Relaxed structures: amorphous Ge34S43Se23

A learned potential made each cell by melting and quenching, and DFT then relaxed it at 0 K.

A cell of the glass, with its volume free (Ge34S43Se23), relaxed in r2SCAN+rVV10:
100
Lattice="14.2642 0 0 0 14.2642 0 0 0 14.2642" pbc="T T T"
S 4.059 1.991 0.002
S 3.755 5.602 0.016
S 0.554 7.658 0.119
S 5.671 13.368 0.306
Se 7.985 2.197 0.477
S 9.493 9.735 0.499
Ge 11.854 1.065 0.629
Se 2.605 11.375 0.564
Se 13.946 14.107 0.65
Ge 5.921 1.25 0.979
S 1.03 3.87 0.989
Se 12.028 4.69 1.041
Ge 3.258 3.724 1.133
S 6.379 9.564 1.565
Ge 11.415 9.978 1.58
Ge 4.092 12.834 1.788
Ge 14.154 7.96 2.242
S 8.3 12.842 2.199
S 11.905 7.942 2.32
S 10.931 1.533 2.581
S 3.558 7.722 2.64
S 2.693 0.102 2.737
S 0.503 10.072 2.721
S 11.746 11.684 2.921
Ge 12.202 3.351 3.048
Ge 6.94 11.228 2.958
S 6.155 1.176 3.211
Ge 5.671 8.176 3.185
S 3.771 3.761 3.272
S 7.105 6.463 3.281
S 4.932 11.931 3.658
Ge 4.058 1.579 3.752
Ge 9.732 12.166 3.795
Se 0.021 2.665 3.86
Se 0.446 6.415 3.894
Se 11.189 4.957 4.488
Ge 2.463 7.459 4.553
Se 8.386 10.446 4.675
Ge 0.384 10.218 4.94
S 0.379 12.442 5.234
S 8.855 2.525 5.35
S 5.769 8.758 5.341
Ge 7.249 7.026 5.449
Se 10.76 13.574 5.374
S 2.209 9.283 5.826
S 3.886 2.057 5.937
S 12.792 9.377 5.883
Se 6.838 13.692 6.024
Se 3.548 5.995 6.056
Ge 10.712 3.442 6.245
Ge 8.937 0.518 6.271
Ge 0.113 2.853 6.343
Se 9.328 7.695 6.39
S 3.752 12.534 6.731
S 12.24 2.013 6.911
Se 6.757 5.23 6.899
S 14 5.238 6.887
Ge 1.536 12.528 7.142
Ge 3.647 0.387 7.403
Ge 1.781 5.537 7.516
Ge 13.038 10.409 7.833
Ge 8.762 5.984 7.942
Se 1.411 0.346 8.235
S 10.375 4.484 8.197
S 11.652 12.126 8.287
Ge 6.874 13.958 8.376
S 0.884 10.883 8.465
Se 9.006 0.696 8.649
S 4.36 9.825 8.863
Se 2.704 3.903 8.991
S 5.077 0.836 9.084
Se 1.328 7.366 9.2
S 12.499 9.154 9.6
Se 7.281 11.987 9.622
Ge 7.255 3.856 9.893
Se 8.168 6.485 10.179
Ge 3.183 8.602 10.276
Ge 11.882 11.201 10.314
Ge 5.207 11.256 10.392
Ge 2.382 5.606 10.601
S 9.001 2.991 11.232
Se 4.365 6.757 11.169
S 3.705 12.725 11.168
Se 13.559 12.542 11.377
S 10.056 11.097 11.578
S 5.793 3.724 11.722
Ge 10.081 5.546 11.684
S 1.906 9.642 11.792
S 0.849 4.979 12.032
S 11.461 7.583 12.287
S 5.471 10.106 12.316
Ge 3.452 11.052 12.651
Ge 7.675 3.675 12.89
Ge 10.791 9.486 12.948
Ge 12.636 12.749 13.528
Se 11.976 3.056 13.596
Se 8.538 5.735 13.609
S 10.672 13.769 13.762
S 12.763 10.458 14.028
Ge 1.531 5.665 14.064

A cell of the glass, with its volume free (Ge34S43Se23), relaxed in r2SCAN+rVV10:
100
Lattice="14.4147 0 0 0 14.4147 0 0 0 14.4147" pbc="T T T"
Se 9.874 0.092 0.028
S 9.525 3.861 0.092
Ge 8.945 8.335 0.239
Ge 7.658 5.014 0.407
S 13.726 5.594 0.544
Ge 6.163 11.057 0.708
Ge 4.131 5.803 0.779
Ge 12.688 10.9 0.864
Ge 4.034 13.98 1.232
Se 10.706 7.276 1.49
S 1.894 13.398 1.455
Ge 2.432 2.95 1.622
Se 1.393 8.083 1.563
Ge 3.558 9.036 1.726
Se 7.83 9.75 1.84
S 5.045 7.451 2.045
Se 4.392 1.68 2.15
Se 10.875 11.292 2.344
S 2.81 4.955 2.426
Se 5.669 12.698 2.379
S 0.509 2.326 2.531
S 7.698 5.784 2.535
S 14.302 11.078 2.618
S 8.055 1.984 2.799
Ge 1.086 0.259 3.136
Ge 1.188 9.358 3.507
S 3.187 10.329 3.526
Se 13.183 14.296 3.569
Ge 7.583 3.955 3.756
Ge 12.625 12.018 3.827
S 5.543 3.513 4.603
Se 8.486 11.69 4.727
Se 2.65 0.569 4.9
Ge 8.742 1.637 4.907
S 10.429 0.233 5.262
S 5.814 9.225 5.298
Se 9.212 3.876 5.479
Se 0.325 8.47 5.507
S 1.398 11.92 5.674
S 12.188 11.244 5.87
Se 7.051 0.593 6.208
S 3.841 6.456 6.201
Ge 7.296 10.48 6.345
Ge 8.821 13.461 6.277
Ge 5.347 4.806 6.392
Ge 14.255 10.593 6.508
Ge 1.417 13.965 6.629
S 7.169 6.066 6.725
Ge 5.606 7.658 6.863
S 13.786 0.252 7.105
S 8.832 9.216 7.346
Se 1.057 3.639 7.534
S 6.098 11.871 7.631
S 4.914 3.373 8.047
S 9.552 12.904 8.288
S 2.898 14.057 8.277
Se 13.706 6.806 8.534
Ge 14.37 1.804 8.625
S 0.131 10.669 8.69
Ge 2.934 3.834 8.971
Se 5.5 8.431 9.095
S 12.393 2.69 9.2
Ge 7.571 12.409 9.229
Ge 7.811 8.921 9.295
S 3.014 5.948 9.747
Ge 13.632 8.87 9.696
Ge 1.742 0.705 9.895
Ge 0.895 6.388 10.256
S 8.916 7.279 10.322
S 11.681 9.799 10.25
S 3.062 2.348 10.642
S 7.978 10.699 10.605
Se 6.935 14.217 10.648
Ge 11.611 1.665 11.022
S 4.148 11.65 11.059
S 11.516 13.838 11.058
S 9.561 2.501 11.174
S 0.751 8.385 11.277
Se 0.847 13.66 11.438
S 0.09 4.761 11.535
Ge 10.493 8.35 11.494
Ge 5.602 12.89 12.117
S 11.628 6.579 12.21
Ge 2.448 12.184 12.637
Se 12.874 1.973 13.005
S 9.761 9.722 13.124
Ge 11.865 14.242 13.248
Ge 8.938 2.02 13.301
S 3.994 14.048 13.333
Se 6.701 1.609 13.376
Ge 1.048 5.171 13.523
S 7.183 12.084 13.461
S 2.696 6.69 13.551
S 7.597 6.92 13.625
Se 2.041 3.023 13.724
S 13.252 9.302 13.848
Se 13.538 12.755 14.082
Se 5.576 4.074 14.172
Ge 12.367 7.239 14.209
S 4.279 10.146 14.322

A cell of the glass, with its volume free (Ge34S43Se23), relaxed in r2SCAN+rVV10:
100
Lattice="14.3657 0 0 0 14.3657 0 0 0 14.3657" pbc="T T T"
Ge 12.146 0.054 0.153
S 13.68 12.788 0.392
S 6.735 6.624 0.47
S 7.778 11.294 0.458
Ge 9.958 11.825 0.464
S 2.563 13.857 0.655
S 10.219 6.926 0.895
S 0.753 2.682 1.123
Ge 8.535 5.479 1.193
Ge 0.295 6.64 1.324
Ge 4.438 0.28 1.498
S 2.388 7.357 1.488
S 11.937 1.034 2.121
S 8.325 0.353 2.196
Ge 0.04 4.422 2.344
S 13.25 8.037 2.328
Ge 1.549 12.767 2.429
S 4.143 2.238 2.575
S 12.182 4.357 2.613
Ge 11.638 6.527 2.582
S 10.621 11.964 2.61
Ge 1.952 2.115 2.952
Ge 10.307 14.162 3.044
Se 7.647 8.408 3.135
Se 5.108 12.988 3.09
S 8.507 4.695 3.26
Ge 2.528 7.572 3.719
Ge 7.027 14.035 3.9
Se 1.241 0.163 4.046
Se 1.352 3.985 4.29
Ge 8.769 6.666 4.291
S 2.598 9.728 4.303
Se 4.424 6.317 4.376
S 10.906 7.142 4.591
Ge 6.135 7.862 4.896
S 0.822 7.038 5.129
S 10.712 0.459 5.151
S 7.007 1.421 5.325
S 7.984 12.588 5.334
S 5.941 9.93 5.658
Ge 8.703 0.188 6.126
Ge 1.614 8.87 6.132
Se 7.538 6.544 6.279
Se 10.13 9.613 6.77
Se 3.479 11.953 6.848
Se 0.026 10.246 7.198
Ge 4.585 9.969 7.417
S 10.463 3.865 7.498
S 12.526 7.048 7.605
Se 3.202 8.104 7.731
S 6.85 3.693 8.143
Se 8.249 10.212 8.08
Se 0.776 4.921 8.192
Ge 1.691 11.523 8.307
Se 8.96 0.384 8.458
Ge 10.857 8.216 8.503
S 0.772 13.512 8.454
Ge 8.842 2.746 8.612
Se 2.935 2.041 8.938
S 9.315 6.812 9.343
Ge 13.642 6.311 9.384
S 5.668 10.097 9.392
Ge 10.515 4.929 9.483
Se 13.414 1.823 9.623
S 4.058 4.968 9.734
Ge 1.026 3.156 9.752
Ge 2.322 14.335 9.851
S 4.44 13.599 9.982
Ge 6.045 3.99 10.206
S 11.276 9.633 10.213
S 0 8.236 10.251
Ge 9.111 10.235 10.322
S 2.209 10.779 10.375
Ge 4.333 11.443 10.581
S 9.454 3.353 10.666
S 12.33 5.18 10.756
Se 12.743 12.521 11.081
S 8.478 12.2 11.233
S 6.354 2.092 11.26
S 6.886 5.745 11.334
Ge 13.722 0.322 11.466
S 1.217 4.009 11.821
Ge 3.134 5.175 11.753
S 1.526 0.108 11.929
Se 7.993 8.833 11.883
Se 3.017 7.498 12.323
Ge 0.674 8.003 12.364
Ge 4.43 1.631 12.521
Ge 7.283 10.943 12.659
S 5.033 11.246 12.707
S 12.774 1.586 13.052
Ge 13.136 11.331 13.139
Ge 6.566 4.963 13.368
S 0.645 10.044 13.357
Se 13.777 6.384 13.5
Se 4.295 4.13 13.613
S 10.199 13.738 13.719
Se 11.206 10.088 13.766
Se 5.992 0.648 14.17
Se 8.296 3.568 14.175

A cell of the glass, with its volume free (Ge34S43Se23), relaxed in r2SCAN+rVV10:
100
Lattice="14.1305 0 0 0 14.1305 0 0 0 14.1305" pbc="T T T"
S 4.597 10.179 0.524
Ge 9.927 2.686 0.805
Se 7.249 13.061 1.064
Se 2.47 13.666 1.06
S 11.986 3.37 1.157
Ge 12.483 10.798 1.319
Ge 6.493 1.211 1.394
S 10.793 12.23 1.523
Ge 0.214 13.483 1.708
Se 11.441 8.758 1.817
Ge 6.04 11.252 1.899
S 5.785 4.328 2.035
Ge 7.98 4.626 2.036
Ge 7.01 7.868 2.179
S 7.792 9.927 2.417
S 1.302 8.221 2.645
S 14.085 11.473 2.7
S 8.984 2.792 2.867
S 13.562 0.936 3.045
S 2.716 4.656 3.009
S 8.623 6.523 2.994
S 4.929 1.305 3.053
S 13.37 5.661 3.139
Ge 13.242 7.889 3.061
Ge 3.602 13.677 3.143
Se 5.061 7.691 3.582
Ge 4.74 5.351 3.735
Ge 1.333 6.223 3.722
Se 4.654 11.635 3.771
S 12.696 8.835 5.007
Ge 0.222 0.468 5.066
Se 2.495 13.951 5.232
S 9.87 11.916 5.389
S 2.029 10.146 5.478
Se 10.575 1.44 5.551
Se 4.629 4.427 5.943
Se 6.748 9.882 5.877
Se 0.292 2.641 5.995
S 8.24 4.379 6.028
Se 1.539 6.5 6.061
Ge 0.481 8.63 6.073
S 11.792 4.965 6.162
S 9.754 7.623 6.279
Se 13.33 12.898 6.389
Ge 11.035 13.463 6.526
Ge 12.163 2.824 6.657
Ge 8.251 11.418 6.864
Ge 9.846 5.55 7.051
Ge 6.513 4.892 7.322
Ge 7.964 8.452 7.318
S 7.138 13.322 7.319
Ge 2.074 10.34 7.691
S 0.106 9.366 8.152
S 2.37 12.46 8.29
S 6.715 6.912 8.388
S 3.627 8.887 8.385
S 8.883 10.105 8.581
S 10.525 13.265 8.716
S 12.184 2.398 8.838
Ge 8.463 14.12 8.907
Se 8.716 2.331 9.028
Se 4.778 1.562 9.191
Ge 6.507 3.217 9.277
Se 9.701 5.507 9.434
S 5.595 11.379 9.474
Se 13.54 5.76 9.753
Ge 11.701 4.281 9.912
Ge 4.162 9.889 10.277
S 13.491 12.428 10.31
Ge 1.587 12.472 10.38
S 2.764 4.651 10.52
S 11.962 9.099 10.729
S 7.86 13.827 11.039
S 1.932 0.436 11.08
S 6.494 4.551 11.093
Ge 6.482 12.126 11.347
Ge 4.145 0.719 11.365
Ge 13.089 7.315 11.502
S 4.933 8.216 11.511
Se 2.361 10.653 11.627
S 11.407 3.1 11.793
Ge 12.591 10.988 11.78
Ge 4.457 4.292 11.939
S 10.677 12.095 12.115
S 1.048 7.654 12.228
Ge 1.836 5.581 12.358
S 7.592 10.572 12.524
S 4.84 13.06 12.525
Se 4.273 2.259 13.141
Se 11.63 6.5 13.153
Ge 5.976 9.204 13.213
Ge 12.488 4.309 13.321
Se 0.654 3.938 13.572
S 13.777 10.555 13.606
Se 13.441 0.069 13.743
S 9.594 0.858 13.695
Se 3.812 5.782 13.657
Ge 11.211 13.435 13.842
Se 8.582 4.325 13.899
S 6.956 7.397 14.117

A cell of the glass, with its volume free (Ge34S43Se23), relaxed in r2SCAN+rVV10:
100
Lattice="14.1137 0 0 0 14.1137 0 0 0 14.1137" pbc="T T T"
S 11.884 10.415 0.11
Se 3.503 14.041 0.438
S 6.648 6.87 0.5
S 4.064 3.558 0.622
S 0.202 2.094 0.691
Ge 0.278 4.305 0.772
S 10.331 13.293 0.816
Se 0.528 8.425 0.939
Ge 2.902 8.792 0.965
Se 12.232 5.51 1.153
Ge 10.849 3.385 1.262
S 3.57 10.876 1.292
Se 8.568 3.772 1.643
Ge 8.676 9.485 1.903
Ge 11.38 11.667 1.926
Ge 8.166 6.091 1.956
S 9.846 7.534 2.081
Ge 5.833 7.676 2.442
Ge 2.921 3.519 2.457
S 1.139 4.883 2.684
S 3.639 7.575 2.709
S 6.683 9.681 2.897
Se 11.975 2.371 3.096
Se 13.234 12.481 3.114
S 6.059 1.116 3.209
S 2.469 1.487 3.314
S 9.868 10.764 3.291
S 6.91 6.252 3.801
S 4.249 4.256 4.114
Ge 4.368 2.066 4.351
S 12.495 9.028 4.495
S 1.744 10.776 4.638
S 4.867 12.261 4.633
Ge 13.639 10.914 4.868
Ge 10.628 1.907 5.055
S 10.215 13.808 5.14
Ge 6.129 14.046 5.085
S 12.253 5.628 5.261
Se 1.482 7.154 5.737
Se 8.507 2.657 5.786
S 1.294 3.55 5.822
Ge 13.267 7.509 5.961
Ge 8.303 0.279 6.162
Se 4.56 8.94 6.295
Ge 2.232 9.343 6.256
S 7.546 10.97 6.291
Se 4.774 1.313 6.531
Ge 13.345 4.078 6.47
Ge 5.333 11.161 6.503
S 12.187 2.182 6.64
S 9.323 7.877 6.627
S 13.077 12.206 6.609
Ge 7.966 5.944 7.005
Ge 1.848 4.176 7.894
Se 3.635 5.735 7.975
Se 12.772 8.102 8.19
S 10.31 10.9 8.237
Ge 10.561 7.329 8.331
S 1.544 9.954 8.307
Ge 8.213 11.604 8.311
Ge 0.158 11.697 8.424
Se 4.519 12.367 8.383
S 13.881 4.744 8.533
Se 9.96 4.959 8.507
Se 8.127 13.969 8.509
Se 6.734 6.766 9.091
Se 1.296 13.68 9.133
S 11.707 0.084 9.176
S 2.729 2.654 9.258
Se 6.488 2.926 9.325
Ge 4.442 4.106 9.499
Ge 11.21 12.134 9.849
S 7.35 10.333 9.9
S 4.215 8.959 10.097
Ge 8.596 6.04 10.243
Ge 5.231 10.943 10.172
S 13.077 11.004 10.252
Ge 13.566 0.315 10.418
S 10.018 7.786 10.49
Se 0.786 7.927 10.979
S 13.707 2.463 11.062
S 9.756 12.535 11.503
Ge 6.577 3.56 11.647
Se 4.628 4.94 11.689
Ge 2.713 9.127 11.718
S 8.433 4.811 12.086
S 5.403 12.026 12.115
S 1.885 11.126 12.223
Se 13.29 13.486 12.597
Ge 13.028 1.668 13.03
Ge 3.96 1.864 12.962
S 6.41 1.878 13.015
S 1.204 5.096 13.066
Se 11.957 6.537 13.139
Ge 0.211 7.097 13.101
S 3.819 7.956 13.255
S 10.933 2.44 13.375
Ge 3.566 12.025 13.434
Ge 10.112 11.575 13.474
Se 8.226 10.197 13.799

A cell of the glass, with its volume free (Ge34S43Se23), relaxed in r2SCAN+rVV10:
100
Lattice="14.2564 0 0 0 14.2564 0 0 0 14.2564" pbc="T T T"
Ge 4.585 10.358 0.149
S 12.854 6.92 0.192
S 3.707 12.883 0.164
S 7.095 3.679 0.66
Se 6.818 11.337 0.793
S 0.674 11.224 0.934
S 3.696 2.404 0.965
Ge 12.973 14.149 1.055
S 11.539 10.075 1.509
Ge 6.97 7.021 1.651
Ge 5.203 3.778 1.831
Se 8.375 5.09 1.766
Se 11.626 1.7 1.906
Ge 12.477 8.138 2.004
Se 4.745 6.119 2.307
S 4.199 9.593 2.482
S 7.46 0.545 2.681
Ge 6.274 10.212 2.745
Ge 3.724 1.42 3.001
S 11.009 6.812 3.019
S 13.122 13.018 3.014
S 7.683 8.427 3.147
Se 14.093 4.485 3.207
S 0.111 8.346 3.169
S 4.19 13.549 3.364
S 1.573 1.217 3.681
Ge 11.818 0.36 3.834
S 5.041 3.001 3.974
Ge 6.312 13.592 4.133
Ge 7.529 2.113 4.412
Ge 0.157 6.52 4.454
Ge 0.638 2.902 4.738
Se 6.822 11.368 4.742
S 9.894 0 4.902
S 2.303 6.659 5.037
Se 9.883 4.742 5.31
Ge 11.086 6.809 5.253
Se 1.695 12.666 5.552
Se 13.032 1.465 5.724
S 10.128 8.742 5.916
Se 12.326 11.811 5.989
Se 6.538 0.596 6.089
S 13.099 6.616 6.242
Ge 13.951 13.486 6.441
S 7.303 6.857 6.644
S 1.303 3.413 6.779
Ge 2.446 5.352 6.823
Ge 10.495 13.092 6.761
S 4.526 4.631 7.016
Ge 8.807 5.345 7.319
Se 4.475 8.525 7.423
S 8.83 11.809 7.478
Se 0.663 9.603 7.718
Ge 1.603 11.786 7.769
Ge 5.499 6.454 7.878
Ge 10.054 8.442 8.143
S 7.866 3.528 8.2
S 10.819 0.001 8.628
Ge 2.443 8.341 8.64
S 3.615 11.807 8.648
S 0.186 13.373 8.604
S 1.635 6.244 8.694
Se 10.543 6.211 8.669
S 8.233 9.044 9.307
S 11.569 9.603 9.325
Ge 9.067 13.024 9.369
S 7.225 -0.001 9.487
S 11.357 3.346 9.617
S 5.777 6.154 10.061
Ge 7.064 4.321 10.154
Se 13.347 2.842 10.422
Ge 9.824 9.758 10.727
Ge 3.291 10.963 10.718
S 2.746 8.775 10.798
Se 13.041 6.563 10.974
S 5.884 2.692 11.058
Ge 7.362 1.045 11.47
Ge 10.155 3.381 11.526
Se 9.383 11.942 11.469
Se 1.403 12.281 11.473
S 8.643 5.008 11.554
Se 5.402 11.347 11.57
S 9.487 1.345 12.092
Ge 13.271 4.466 12.165
Ge 2.08 5.921 12.282
S 13.243 9.926 12.309
Ge 4.547 13.648 12.263
S 9.946 8.429 12.545
Ge 12.153 8.005 12.631
S 4.165 4.887 12.973
S 11.399 3.945 13.276
Se 6.67 14.222 13.389
Se 0.825 4.155 13.548
Se 6.336 7.859 13.784
Ge 1.607 12.725 13.796
S 11.872 12.902 13.808
S 2.364 7.651 14.022
Se 0.667 0.642 14.221
Ge 4.276 6.688 14.153
Ge 12.914 10.978 14.245
